Relaxed structures from a DFT study of the etch step (*CH2)(*O)2SiF + H(g) → (*O)2SiF• + *CH3 (H• breaking the Si-C back bond, from the C side; CH2 in place of one of the site's O neighbours) on α-cristobalite SiO2(101) with 4.9 single silanols per nm²

They can include metastable forms and reference structures, such as a clean host or a free molecule. Learned potentials proposed many of the starting structures, and made any amorphous part.

A slab (CFH18O62Si32, net moment 1 μB), relaxed in r2SCAN+rVV10 with the first 40 atoms held:
114
Lattice="12.8567 0 0 -2.0524 12.6918 0 0 0 22.5" pbc="T T F"
H 7.08 2.814 6
H 3.353 5.987 6
H -0.375 9.16 6
H 8.755 12.333 6
H 1.73 0.184 6.474
H 10.859 3.357 6.474
H 7.132 6.53 6.474
H 3.405 9.703 6.474
O 5.86 1.102 7.332
O 2.133 4.275 7.332
O 11.262 7.448 7.332
O 7.535 10.621 7.332
Si 6.589 2.542 7.355
Si 2.862 5.715 7.355
Si -0.866 8.888 7.355
Si 8.264 12.061 7.355
Si 2.254 0.294 7.843
O 9.266 0.518 7.774
Si 11.383 3.467 7.843
O 5.539 3.691 7.774
Si 7.656 6.64 7.843
O 1.812 6.864 7.774
Si 3.929 9.813 7.843
O 10.942 10.037 7.774
O 0 2.816 7.898
O 9.129 5.989 7.898
O 5.402 9.162 7.898
O 1.675 12.335 7.898
Si 5.232 0.017 8.345
O 2.383 1.84 8.29
Si 1.505 3.19 8.345
O 11.512 5.013 8.29
Si 10.634 6.363 8.345
O 7.785 8.186 8.29
Si 6.907 9.536 8.345
O 4.058 11.358 8.29
O 7.806 2.577 8.414
O 4.078 5.75 8.414
O 0.351 8.923 8.414
O 9.48 12.096 8.414
Si 10.774 11.241 8.848
Si 9.102 1.712 8.865
O 10.409 2.663 8.852
Si 5.376 4.889 8.855
O 6.677 5.845 8.861
Si 1.65 8.063 8.856
O 2.954 9.019 8.867
O -0.773 12.186 8.864
O 1.605 3.916 9.78
O 10.696 7.054 9.801
O 6.874 10.156 9.839
O 5.245 0.584 9.859
O 5.199 4.284 10.347
O 10.501 10.709 10.347
O 8.932 1.158 10.385
O 1.459 7.489 10.357
O 0.341 2.173 11.175
Si 1.008 3.64 11.242
O 9.008 5.651 11.209
Si 10.005 6.916 11.242
O 5.644 8.287 11.24
O 1.603 11.592 11.176
Si 4.507 0.276 11.257
Si 6.226 9.795 11.268
O 3.537 1.518 11.595
O -0.083 4.768 11.604
O 9.136 8.225 11.579
O 5.014 10.815 11.633
Si 9.602 1.622 11.806
O 9.804 3.241 11.768
Si 5.74 4.398 11.872
Si 1.938 7.678 11.895
Si 11.02 10.916 11.862
O 11.049 0.906 11.956
O 7.255 3.856 12.02
O -0.446 10.114 12.015
O 3.423 7.093 12.106
Si 8.767 4.402 12.207
O -1.532 12.461 12.216
Si 12.591 1.178 12.296
O 2.2 3.688 12.34
O 1.976 9.239 12.307
Si 1.066 10.568 12.324
O 5.749 5.928 12.362
O 11.159 6.75 12.365
Si 4.988 7.346 12.401
O 7.36 9.992 12.405
O 5.604 0.138 12.457
Si 3.401 2.67 12.725
Si -0.377 5.89 12.732
O 4.784 3.496 12.823
O 0.899 6.876 12.846
Si 8.741 9.241 12.771
O 9.928 10.329 12.902
Si 4.578 11.663 12.947
C 8.692 1.25 13.357
H 7.65 1.565 13.353
H 8.767 0.2 13.644
O -0.09 1.871 13.764
O 9.011 4.845 13.753
O 5.166 8.046 13.848
O 1.118 11.324 13.771
H 9.935 4.887 14.039
F 3.768 10.732 13.975
H 0.81 1.845 14.123
H 9.205 1.824 14.137
O 2.95 1.969 14.129
O -0.765 5.158 14.137
H 3.191 1.04 14.232
H 6.061 8.122 14.197
O 8.415 8.463 14.159
H -0.393 4.281 14.288
H 1.87 11.065 14.314
H 8.982 7.739 14.439
